Relaxed structures from a DFT study of Rh on Hf's site in HfZrO4 (Pc)

They can include metastable forms and reference structures, such as a clean host or a free molecule. Learned potentials proposed many of the starting structures, and made any amorphous part.

A periodic cell (Hf23O96RhZr24, charge +1, net moment 2 μB), relaxed in HSE06:
144
Lattice="-5.2703 -10.0914 5.0721 -5.2277 5.0457 -10.1443 5.2845 -5.0457 -10.1443" pbc="T T T"
Zr -0.097 -1.174 -17.712
O -1.354 -4.855 -16.459
O -1.382 0.176 -16.447
O -0.666 -2.166 -15.916
Hf -2.405 -6.217 -15.209
Hf 0.214 -3.867 -15.202
Hf -2.431 -1.197 -15.187
O -3.789 -5.227 -13.992
O -1.159 -4.854 -13.913
O -3.795 -0.158 -13.94
O -1.176 0.176 -13.934
O -4.509 -2.826 -13.477
O -4.483 -7.91 -13.377
O -1.873 -7.223 -13.397
O 0.744 -2.875 -13.403
O -1.899 -2.179 -13.399
Zr -2.715 -8.93 -12.761
Zr -5.393 -6.208 -12.684
Zr -0.128 -6.215 -12.67
Zr 2.508 -3.864 -12.669
Zr -0.142 -1.215 -12.666
Zr -2.767 1.184 -12.657
Zr -2.806 -3.88 -12.642
O -4.213 -5.029 -11.562
O -3.993 -10.084 -11.386
O -1.384 -9.826 -11.39
O 1.225 -5.207 -11.4
O -1.494 -4.966 -11.357
O 3.869 -4.858 -11.384
O -4.025 -0.172 -11.397
O -1.384 0.173 -11.395
O -5.906 -7.239 -10.864
O 1.938 -2.851 -10.861
O -3.34 -2.813 -10.874
O -5.968 -2.2 -10.899
O -0.705 -2.227 -10.884
O -3.327 2.189 -10.861
O -3.194 -7.549 -10.728
O -0.621 -7.167 -10.729
Hf -5.07 -3.87 -10.158
Hf -2.423 -11.24 -10.133
Hf 0.237 -8.957 -10.117
Hf -5.136 -8.917 -10.07
Hf 2.841 -6.228 -10.125
Hf 0.227 -3.855 -10.127
Hf -2.437 -1.173 -10.137
Hf -5.068 1.176 -10.132
Rh -2.169 -6.289 -9.95
O -3.69 -5.261 -9.003
O -3.821 -10.28 -8.872
O -1.186 -9.899 -8.864
O 1.482 -5.228 -8.859
O -6.399 -4.893 -8.874
O -1.129 -4.947 -8.885
O 4.105 -4.87 -8.851
O -3.809 -0.188 -8.866
O -6.43 0.166 -8.867
O -1.184 0.178 -8.864
O -1.892 -2.209 -8.357
O -1.91 -12.265 -8.347
O -4.536 -7.945 -8.312
O 0.738 -7.934 -8.323
O -7.149 -7.245 -8.345
O 3.374 -7.224 -8.329
O -4.524 -2.908 -8.318
O 0.712 -2.885 -8.334
O -7.147 -2.19 -8.346
O -4.539 2.186 -8.333
O -1.925 -7.21 -8.244
Zr -0.138 -11.283 -7.595
Zr -2.792 -8.955 -7.565
Zr 2.511 -8.921 -7.604
Zr -5.379 -6.246 -7.614
Zr -8.011 -3.861 -7.593
Zr -2.758 -3.886 -7.632
Zr 2.506 -3.863 -7.591
Zr -5.378 -1.2 -7.596
Zr -0.143 -1.179 -7.592
Zr -2.774 1.194 -7.601
Zr -0.065 -6.256 -7.546
O 1.25 -10.284 -6.353
O -4.012 -5.235 -6.376
O -4.029 -10.287 -6.325
O -1.394 -9.921 -6.324
O -9.28 -5.225 -6.324
O 1.238 -5.225 -6.308
O -6.639 -4.867 -6.335
O -1.377 -4.857 -6.344
O -4.022 -0.167 -6.322
O -1.414 0.202 -6.32
O -0.699 -12.282 -5.785
O -3.341 -7.915 -5.779
O 1.919 -7.894 -5.83
O -5.964 -7.24 -5.805
O -0.711 -7.248 -5.801
O -8.575 -2.865 -5.771
O -3.333 -2.86 -5.804
O 1.923 -2.847 -5.805
O -5.954 -2.187 -5.795
O -0.712 -2.178 -5.791
O -3.363 2.255 -5.821
Hf 0.188 -13.958 -5.054
Hf -2.442 -11.266 -5.053
Hf -5.081 -8.922 -5.062
Hf 0.197 -8.932 -5.075
Hf -7.694 -6.231 -5.085
Hf -2.436 -6.223 -5.079
Hf -5.055 -3.869 -5.089
Hf 0.181 -3.856 -5.063
Hf -2.446 -1.176 -5.067
O -3.829 -10.275 -3.796
O -1.2 -9.895 -3.805
O -9.065 -5.241 -3.802
O -3.829 -5.219 -3.83
O -6.458 -4.854 -3.811
O -1.197 -4.862 -3.811
O -3.824 -0.18 -3.798
O -1.195 0.185 -3.793
O -1.93 -12.279 -3.275
O -4.567 -7.908 -3.264
O -7.177 -7.209 -3.266
O -1.935 -7.212 -3.269
O -4.564 -2.865 -3.254
O 0.71 -2.847 -3.269
O -1.926 -2.174 -3.263
Zr -2.792 -8.902 -2.524
Zr -5.404 -6.231 -2.538
Zr -0.154 -6.227 -2.54
Zr -2.783 -3.861 -2.538
Zr -0.157 -1.176 -2.522
O -4.031 -5.234 -1.274
O -1.417 -4.852 -1.257
O -4.081 -10.263 -1.249
O -1.504 -9.935 -1.25
O -3.372 -7.89 -0.723
O -5.984 -7.198 -0.72
O -3.363 -2.848 -0.724
O -0.724 -2.191 -0.725
Hf -2.475 -11.266 0.016
Hf -5.095 -8.902 0.01
Hf -2.446 -6.23 -0.008
O -3.823 -10.256 1.273
O -3.835 -5.232 1.253
O -4.56 -7.913 1.823

A periodic cell (Hf23O96RhZr24, net moment 1 μB), relaxed in HSE06:
144
Lattice="-5.2703 -10.0914 5.0721 -5.2277 5.0457 -10.1443 5.2845 -5.0457 -10.1443" pbc="T T T"
Zr -0.094 -1.163 -17.723
O -1.36 -4.854 -16.467
O -1.37 0.188 -16.469
O -0.669 -2.177 -15.929
Hf -2.409 -6.212 -15.218
Hf 0.212 -3.87 -15.203
Hf -2.408 -1.175 -15.198
O -3.787 -5.22 -13.987
O -1.153 0.196 -13.951
O -1.163 -4.85 -13.918
O -3.785 -0.156 -13.946
O -4.511 -2.83 -13.463
O -4.509 -7.902 -13.385
O -1.881 -7.221 -13.434
O 0.742 -2.866 -13.409
O -1.898 -2.17 -13.404
Zr -5.391 -6.207 -12.672
Zr -0.149 -6.229 -12.659
Zr 2.5 -3.866 -12.67
Zr -0.139 -1.189 -12.684
Zr -2.752 1.191 -12.667
Zr -2.727 -8.866 -12.648
Zr -2.79 -3.88 -12.642
O -4.18 -5.056 -11.539
O -4.001 -10.184 -11.378
O -1.374 -9.903 -11.393
O 1.222 -5.216 -11.401
O -1.468 -4.951 -11.359
O 3.867 -4.861 -11.394
O -4.017 -0.168 -11.402
O -1.381 0.18 -11.401
O -5.952 -7.222 -10.862
O 1.93 -2.857 -10.86
O -3.338 -2.817 -10.871
O -5.962 -2.192 -10.891
O -0.706 -2.218 -10.889
O -3.321 2.199 -10.861
O -3.252 -7.762 -10.803
O -0.682 -7.242 -10.826
Hf -5.069 -3.876 -10.157
Hf -2.426 -11.262 -10.133
Hf -5.045 -8.86 -10.11
Hf 0.212 -8.944 -10.13
Hf 2.834 -6.225 -10.133
Hf 0.2 -3.867 -10.137
Hf -2.431 -1.173 -10.142
Hf -5.058 1.182 -10.136
Rh -2.225 -6.293 -9.969
O -3.744 -5.269 -8.971
O -3.803 -10.279 -8.863
O -1.177 -9.914 -8.864
O 1.465 -5.229 -8.868
O -6.421 -4.874 -8.873
O -1.17 -4.925 -8.885
O 4.093 -4.868 -8.867
O -3.807 -0.185 -8.871
O -6.428 0.173 -8.873
O -1.181 0.176 -8.871
O -1.902 -2.202 -8.354
O -1.906 -12.273 -8.336
O -4.537 -7.938 -8.294
O 0.729 -7.92 -8.339
O -7.158 -7.225 -8.338
O -1.909 -7.231 -8.306
O 3.365 -7.22 -8.337
O -4.531 -2.9 -8.324
O 0.697 -2.891 -8.337
O -7.154 -2.183 -8.346
O -4.536 2.189 -8.336
Zr -0.135 -11.284 -7.594
Zr -2.782 -8.949 -7.578
Zr 2.502 -8.908 -7.607
Zr -5.384 -6.233 -7.616
Zr -0.087 -6.238 -7.573
Zr -8.016 -3.859 -7.596
Zr -2.772 -3.892 -7.639
Zr 2.501 -3.863 -7.596
Zr -5.384 -1.195 -7.602
Zr -0.147 -1.186 -7.597
Zr -2.772 1.188 -7.601
O 1.239 -10.27 -6.35
O -4.018 -5.232 -6.363
O -4.028 -10.283 -6.326
O -1.397 -9.919 -6.325
O -9.281 -5.223 -6.316
O 1.236 -5.225 -6.319
O -6.645 -4.858 -6.328
O -1.384 -4.858 -6.346
O -4.028 -0.176 -6.327
O -1.415 0.185 -6.328
O -0.703 -12.282 -5.784
O -3.334 -7.911 -5.782
O 1.92 -7.885 -5.824
O -5.963 -7.23 -5.795
O -0.716 -7.246 -5.818
O -3.336 -2.862 -5.801
O -8.589 -2.846 -5.796
O 1.912 -2.847 -5.808
O -5.958 -2.187 -5.803
O -0.713 -2.183 -5.79
O -3.351 2.218 -5.808
Hf -2.446 -11.27 -5.058
Hf -5.078 -8.913 -5.066
Hf 0.196 -8.92 -5.074
Hf -7.697 -6.21 -5.06
Hf -2.437 -6.22 -5.077
Hf -5.066 -3.868 -5.077
Hf 0.183 -3.859 -5.066
Hf -2.452 -1.182 -5.067
Hf 0.197 -13.955 -5.046
O -3.829 -10.277 -3.798
O -1.197 -9.898 -3.805
O -9.059 -5.209 -3.778
O -3.821 -5.221 -3.823
O -6.445 -4.856 -3.796
O -1.191 -4.866 -3.811
O -3.825 -0.18 -3.8
O -1.196 0.181 -3.798
O -1.941 -12.273 -3.271
O -4.562 -7.911 -3.267
O -7.177 -7.221 -3.265
O -1.927 -7.216 -3.272
O -4.559 -2.866 -3.257
O 0.709 -2.851 -3.269
O -1.923 -2.176 -3.262
Zr -2.792 -8.902 -2.53
Zr -5.412 -6.227 -2.534
Zr -0.148 -6.225 -2.535
Zr -2.784 -3.86 -2.536
Zr -0.155 -1.174 -2.523
O -4.075 -10.268 -1.253
O -4.033 -5.232 -1.27
O -1.414 -4.851 -1.26
O -1.492 -9.917 -1.25
O -3.366 -7.892 -0.724
O -5.986 -7.231 -0.722
O -3.361 -2.849 -0.727
O -0.724 -2.189 -0.725
Hf -2.478 -11.264 0.009
Hf -5.095 -8.911 0.007
Hf -2.45 -6.223 -0.006
O -3.833 -10.261 1.278
O -3.83 -5.228 1.258
O -4.562 -7.913 1.812

A periodic cell (Hf23O96RhZr24, charge -1), relaxed in HSE06:
144
Lattice="-5.2703 -10.0914 5.0721 -5.2277 5.0457 -10.1443 5.2845 -5.0457 -10.1443" pbc="T T T"
Zr -0.1 -1.164 -17.731
O -1.361 -4.858 -16.486
O -1.369 0.186 -16.476
O -0.67 -2.184 -15.929
Hf -2.408 -6.211 -15.224
Hf 0.213 -3.873 -15.207
Hf -2.404 -1.174 -15.198
O -3.785 -5.225 -13.986
O -1.167 -4.867 -13.962
O -3.785 -0.158 -13.948
O -1.159 0.19 -13.949
O -4.513 -2.83 -13.457
O -4.525 -7.901 -13.395
O -1.885 -7.22 -13.43
O 0.733 -2.875 -13.401
O -1.896 -2.174 -13.397
Zr -5.391 -6.206 -12.662
Zr 2.502 -3.868 -12.672
Zr -0.139 -1.186 -12.679
Zr -2.746 1.191 -12.669
Zr -2.752 -8.839 -12.606
Zr -0.163 -6.212 -12.647
Zr -2.769 -3.895 -12.635
O -4.186 -5.045 -11.545
O -4.006 -10.242 -11.38
O -1.368 -9.909 -11.395
O 1.258 -5.235 -11.404
O 3.88 -4.858 -11.398
O -1.378 -4.847 -11.422
O -4.013 -0.169 -11.403
O -1.382 0.19 -11.399
O -5.955 -7.219 -10.853
O 1.932 -2.863 -10.863
O -3.326 -2.82 -10.858
O -5.956 -2.191 -10.881
O -0.686 -2.181 -10.855
O -3.315 2.199 -10.854
O -3.275 -7.854 -10.816
O -0.654 -7.227 -10.816
Hf 0.186 -3.886 -10.161
Hf -2.428 -11.26 -10.136
Hf -5.016 -8.86 -10.12
Hf 0.207 -8.934 -10.137
Hf 2.833 -6.222 -10.14
Hf -5.059 -3.88 -10.149
Hf -2.425 -1.174 -10.136
Hf -5.053 1.182 -10.139
Rh -2.194 -6.301 -9.896
O -3.809 -10.29 -8.861
O -1.182 -9.91 -8.866
O -3.762 -5.262 -8.942
O 1.455 -5.235 -8.877
O -6.427 -4.87 -8.872
O -1.165 -4.895 -8.867
O 4.083 -4.867 -8.874
O -3.809 -0.182 -8.872
O -6.43 0.174 -8.881
O -1.183 0.179 -8.864
O -1.908 -12.27 -8.333
O -4.553 -7.95 -8.282
O 0.717 -7.928 -8.332
O -7.163 -7.217 -8.33
O 3.357 -7.22 -8.337
O -4.532 -2.892 -8.318
O 0.694 -2.893 -8.334
O -7.159 -2.18 -8.343
O -1.913 -2.19 -8.334
O -4.539 2.183 -8.33
O -1.94 -7.228 -8.17
Zr -0.138 -11.279 -7.595
Zr -2.786 -8.95 -7.571
Zr 2.496 -8.908 -7.611
Zr -5.374 -6.228 -7.62
Zr -0.113 -6.245 -7.578
Zr -8.015 -3.861 -7.598
Zr -2.774 -3.901 -7.637
Zr 2.488 -3.87 -7.603
Zr -5.387 -1.193 -7.605
Zr -0.147 -1.197 -7.598
Zr -2.77 1.185 -7.598
O -4.031 -10.287 -6.316
O 1.24 -10.273 -6.349
O -1.394 -9.919 -6.319
O -9.273 -5.227 -6.318
O -4.017 -5.235 -6.347
O 1.234 -5.231 -6.323
O -6.643 -4.855 -6.33
O -1.386 -4.851 -6.332
O -4.029 -0.183 -6.329
O -1.416 0.183 -6.324
O -0.704 -12.282 -5.783
O 1.928 -7.893 -5.819
O -5.957 -7.225 -5.785
O -0.695 -7.229 -5.77
O -8.589 -2.85 -5.799
O -3.333 -2.865 -5.787
O 1.911 -2.852 -5.805
O -5.957 -2.189 -5.803
O -0.708 -2.182 -5.779
O -3.34 2.2 -5.793
O -3.331 -7.926 -5.744
Hf -2.448 -11.275 -5.055
Hf -5.079 -8.912 -5.06
Hf 0.202 -8.918 -5.063
Hf -7.693 -6.202 -5.053
Hf -2.434 -6.225 -5.073
Hf -5.066 -3.867 -5.065
Hf 0.183 -3.869 -5.067
Hf -2.452 -1.184 -5.065
Hf 0.201 -13.957 -5.049
O -3.83 -10.281 -3.793
O -1.198 -9.899 -3.799
O -9.066 -5.206 -3.777
O -3.817 -5.224 -3.815
O -6.437 -4.866 -3.799
O -1.19 -4.865 -3.804
O -3.824 -0.179 -3.802
O -1.195 0.18 -3.798
O -1.948 -12.274 -3.266
O -7.182 -7.222 -3.258
O -1.935 -7.211 -3.251
O 0.709 -2.854 -3.265
O -1.922 -2.173 -3.254
O -4.569 -7.919 -3.249
O -4.558 -2.866 -3.244
Zr -2.795 -8.905 -2.527
Zr -5.413 -6.222 -2.533
Zr -0.146 -6.231 -2.534
Zr -2.785 -3.86 -2.532
Zr -0.151 -1.175 -2.524
O -4.031 -5.236 -1.268
O -1.408 -4.852 -1.26
O -4.077 -10.272 -1.25
O -1.497 -9.919 -1.246
O -3.363 -7.896 -0.714
O -5.985 -7.233 -0.717
O -3.339 -2.868 -0.71
O -0.715 -2.184 -0.721
Hf -2.477 -11.269 0.01
Hf -5.096 -8.912 0.007
Hf -2.449 -6.221 -0.008
O -3.836 -10.263 1.278
O -3.832 -5.232 1.26
O -4.566 -7.915 1.816

A periodic cell (Hf23O96RhZr24, charge +1, net moment 2 μB), relaxed in DD-r2SCAN (20.5% exact exchange):
144
Lattice="-5.2573 -10.0683 5.0593 -5.2122 5.0342 -10.1186 5.2723 -5.0342 -10.1186" pbc="T T T"
Zr -0.09 -1.173 -17.67
O -1.337 -4.844 -16.419
O -1.364 0.178 -16.408
O -0.656 -2.161 -15.865
Hf -2.394 -6.203 -15.173
Hf 0.219 -3.863 -15.166
Hf -2.418 -1.193 -15.151
O -3.782 -5.226 -13.958
O -1.158 -4.839 -13.882
O -3.785 -0.167 -13.909
O -1.173 0.181 -13.904
O -1.871 -7.199 -13.356
O 0.74 -2.882 -13.361
O -4.499 -2.834 -13.435
O -1.897 -2.166 -13.358
O -4.476 -7.906 -13.335
Zr -2.703 -8.91 -12.728
Zr -5.372 -6.195 -12.653
Zr -0.121 -6.204 -12.64
Zr -2.79 -3.876 -12.611
Zr 2.508 -3.858 -12.639
Zr -0.135 -1.212 -12.637
Zr -2.753 1.178 -12.627
O -4.184 -5.031 -11.526
O -3.97 -10.073 -11.357
O -1.367 -9.805 -11.364
O 1.235 -5.204 -11.372
O 3.872 -4.847 -11.357
O -4.001 -0.179 -11.369
O -1.367 0.173 -11.368
O -1.474 -4.952 -11.326
O -5.945 -2.195 -10.861
O -5.884 -7.22 -10.825
O 1.939 -2.853 -10.822
O -3.323 -2.815 -10.834
O -0.696 -2.222 -10.847
O -3.309 2.177 -10.822
O -3.185 -7.553 -10.696
O -0.615 -7.153 -10.694
Hf -2.413 -11.216 -10.111
Hf 0.24 -8.941 -10.094
Hf 2.837 -6.214 -10.103
Hf -5.053 -3.868 -10.135
Hf 0.226 -3.855 -10.105
Hf -2.427 -1.172 -10.114
Hf -5.05 1.168 -10.109
Hf -5.114 -8.899 -10.05
Rh -2.17 -6.281 -9.926
O -3.69 -5.262 -8.981
O -3.814 -10.267 -8.853
O -6.388 -4.876 -8.855
O -1.133 -4.934 -8.867
O -6.416 0.17 -8.85
O -1.187 -9.871 -8.846
O 1.473 -5.228 -8.842
O 4.09 -4.854 -8.834
O -3.802 -0.198 -8.848
O -1.184 0.182 -8.847
O -1.908 -12.228 -8.317
O -4.526 -7.939 -8.283
O 0.731 -7.931 -8.294
O -7.133 -7.219 -8.315
O 3.361 -7.199 -8.3
O -4.518 -2.916 -8.289
O 0.703 -2.895 -8.305
O -7.133 -2.176 -8.316
O -1.891 -2.196 -8.327
O -4.531 2.167 -8.304
O -1.924 -7.187 -8.219
Zr -0.132 -11.259 -7.578
Zr 2.509 -8.905 -7.587
Zr -5.359 -6.232 -7.599
Zr -7.984 -3.858 -7.576
Zr -2.746 -3.88 -7.613
Zr 2.503 -3.858 -7.575
Zr -5.359 -1.199 -7.579
Zr -0.138 -1.178 -7.575
Zr -2.761 1.186 -7.585
Zr -2.779 -8.941 -7.548
Zr -0.059 -6.242 -7.531
O -3.989 -5.23 -6.359
O -4.006 -10.271 -6.309
O 1.258 -10.267 -6.337
O -1.379 -9.898 -6.309
O -9.243 -5.221 -6.31
O 1.247 -5.219 -6.294
O -6.609 -4.855 -6.321
O -1.361 -4.845 -6.33
O -3.999 -0.173 -6.308
O -1.398 0.201 -6.307
O -0.69 -12.253 -5.759
O -3.324 -7.904 -5.754
O 1.921 -7.882 -5.805
O -5.941 -7.222 -5.78
O -0.704 -7.231 -5.778
O -3.317 -2.86 -5.779
O 1.924 -2.847 -5.78
O -5.931 -2.181 -5.769
O -0.703 -2.172 -5.765
O -3.347 2.241 -5.796
O -8.545 -2.866 -5.744
Hf -5.065 -8.906 -5.051
Hf 0.2 -8.916 -5.065
Hf -7.67 -6.217 -5.073
Hf -2.427 -6.21 -5.068
Hf -5.039 -3.866 -5.078
Hf 0.185 -3.852 -5.052
Hf -2.436 -1.174 -5.056
Hf 0.191 -13.932 -5.044
Hf -2.433 -11.242 -5.041
O -3.823 -10.262 -3.791
O -1.2 -9.868 -3.799
O -9.046 -5.238 -3.795
O -3.823 -5.218 -3.824
O -6.444 -4.84 -3.807
O -1.197 -4.846 -3.806
O -3.818 -0.19 -3.792
O -1.196 0.189 -3.789
O -1.931 -12.242 -3.257
O -1.933 -7.188 -3.254
O 0.703 -2.855 -3.252
O -4.559 -7.904 -3.248
O -7.162 -7.185 -3.249
O -4.557 -2.873 -3.237
O -1.925 -2.161 -3.246
Zr -2.78 -8.886 -2.521
Zr -5.385 -6.218 -2.533
Zr -0.149 -6.214 -2.535
Zr -2.77 -3.857 -2.534
Zr -0.152 -1.174 -2.519
O -4.009 -5.228 -1.271
O -1.402 -4.841 -1.255
O -4.058 -10.246 -1.247
O -1.487 -9.91 -1.248
O -3.357 -7.879 -0.71
O -5.962 -7.181 -0.706
O -3.349 -2.847 -0.712
O -0.717 -2.185 -0.713
Hf -2.466 -11.24 0.012
Hf -5.079 -8.887 0.007
Hf -2.437 -6.216 -0.01
O -3.83 -5.232 1.246
O -3.819 -10.244 1.265
O -4.554 -7.909 1.827

A periodic cell (Hf23O96RhZr24, net moment 1 μB), relaxed in DD-r2SCAN (20.5% exact exchange):
144
Lattice="-5.2573 -10.0683 5.0593 -5.2122 5.0342 -10.1186 5.2723 -5.0342 -10.1186" pbc="T T T"
Zr -0.088 -1.163 -17.68
O -1.344 -4.843 -16.426
O -1.352 0.189 -16.426
O -0.659 -2.172 -15.875
Hf -2.399 -6.2 -15.18
Hf 0.216 -3.867 -15.165
Hf -2.397 -1.173 -15.16
O -3.781 -5.22 -13.951
O -1.164 -4.837 -13.887
O -3.778 -0.168 -13.914
O -1.154 0.198 -13.918
O -1.88 -7.197 -13.39
O 0.735 -2.875 -13.364
O -4.503 -2.841 -13.417
O -1.896 -2.159 -13.359
O -4.502 -7.9 -13.343
Zr -0.133 -1.189 -12.651
Zr -2.716 -8.851 -12.616
Zr -5.367 -6.197 -12.639
Zr -0.143 -6.217 -12.627
Zr -2.774 -3.877 -12.611
Zr 2.499 -3.862 -12.638
Zr -2.739 1.183 -12.636
O -4.143 -5.067 -11.495
O -1.358 -9.882 -11.364
O 1.235 -5.214 -11.371
O 3.871 -4.849 -11.364
O -3.993 -0.176 -11.372
O -1.365 0.18 -11.371
O -3.979 -10.174 -11.349
O -1.44 -4.929 -11.33
O -5.938 -2.188 -10.85
O -3.243 -7.763 -10.766
O -5.931 -7.206 -10.821
O -0.679 -7.224 -10.789
O 1.932 -2.859 -10.819
O -3.321 -2.821 -10.83
O -0.695 -2.21 -10.846
O -3.305 2.186 -10.819
Hf -2.416 -11.238 -10.108
Hf 0.213 -8.927 -10.105
Hf -5.027 -8.847 -10.087
Hf 2.83 -6.211 -10.109
Hf -5.05 -3.875 -10.131
Hf 0.202 -3.866 -10.114
Hf -2.421 -1.172 -10.116
Hf -5.041 1.173 -10.111
Rh -2.228 -6.276 -9.944
O -3.742 -5.266 -8.943
O -6.409 -4.859 -8.853
O -1.173 -4.907 -8.863
O -3.801 -0.196 -8.851
O -6.416 0.177 -8.854
O -1.181 0.18 -8.851
O -3.797 -10.266 -8.843
O -1.179 -9.887 -8.845
O 1.455 -5.228 -8.849
O 4.077 -4.853 -8.847
O -1.906 -12.237 -8.304
O -4.528 -7.932 -8.266
O 0.721 -7.916 -8.307
O -7.144 -7.2 -8.306
O -1.906 -7.208 -8.285
O 3.35 -7.196 -8.305
O -4.524 -2.907 -8.293
O 0.69 -2.9 -8.304
O -7.141 -2.17 -8.313
O -1.903 -2.187 -8.32
O -4.528 2.169 -8.304
Zr -0.13 -11.26 -7.575
Zr -2.77 -8.935 -7.561
Zr 2.499 -8.893 -7.588
Zr -5.366 -6.221 -7.597
Zr -0.083 -6.224 -7.556
Zr -7.991 -3.857 -7.578
Zr -2.761 -3.884 -7.616
Zr 2.498 -3.858 -7.577
Zr -5.367 -1.194 -7.583
Zr -0.141 -1.186 -7.578
Zr -2.76 1.18 -7.582
O -4.006 -10.266 -6.309
O 1.247 -10.253 -6.332
O -1.382 -9.896 -6.309
O -9.244 -5.219 -6.301
O -3.996 -5.227 -6.343
O 1.244 -5.22 -6.303
O -6.617 -4.847 -6.312
O -1.37 -4.847 -6.328
O -4.006 -0.184 -6.311
O -1.398 0.184 -6.311
O -0.696 -12.254 -5.756
O -3.319 -7.9 -5.758
O 1.92 -7.874 -5.796
O -5.941 -7.213 -5.768
O -0.709 -7.23 -5.793
O -3.32 -2.863 -5.772
O -8.561 -2.847 -5.77
O 1.913 -2.848 -5.779
O -5.936 -2.182 -5.775
O -0.704 -2.178 -5.762
O -3.335 2.203 -5.779
Hf -5.061 -8.898 -5.053
Hf 0.197 -8.905 -5.061
Hf -2.429 -6.207 -5.064
Hf -5.051 -3.866 -5.063
Hf 0.185 -3.857 -5.053
Hf -2.443 -1.179 -5.054
Hf 0.199 -13.93 -5.035
Hf -2.436 -11.247 -5.045
Hf -7.674 -6.198 -5.047
O -3.823 -10.264 -3.792
O -1.198 -9.873 -3.797
O -9.041 -5.209 -3.772
O -3.816 -5.22 -3.814
O -1.193 -4.851 -3.804
O -6.433 -4.842 -3.789
O -3.82 -0.191 -3.793
O -1.198 0.184 -3.792
O -1.941 -12.237 -3.25
O -1.926 -7.193 -3.255
O -4.553 -7.908 -3.249
O -7.163 -7.197 -3.245
O -4.552 -2.874 -3.237
O 0.701 -2.86 -3.249
O -1.924 -2.164 -3.243
Zr -2.78 -8.887 -2.524
Zr -5.393 -6.215 -2.527
Zr -0.144 -6.214 -2.528
Zr -2.773 -3.856 -2.529
Zr -0.151 -1.174 -2.518
O -4.012 -5.227 -1.265
O -1.399 -4.841 -1.256
O -4.05 -10.252 -1.25
O -1.471 -9.893 -1.246
O -3.351 -7.882 -0.709
O -5.964 -7.215 -0.707
O -3.348 -2.85 -0.711
O -0.717 -2.184 -0.71
Hf -2.467 -11.239 0.008
Hf -5.079 -8.898 0.006
Hf -2.443 -6.211 -0.006
O -3.829 -10.25 1.271
O -3.828 -5.227 1.254
O -4.556 -7.91 1.817
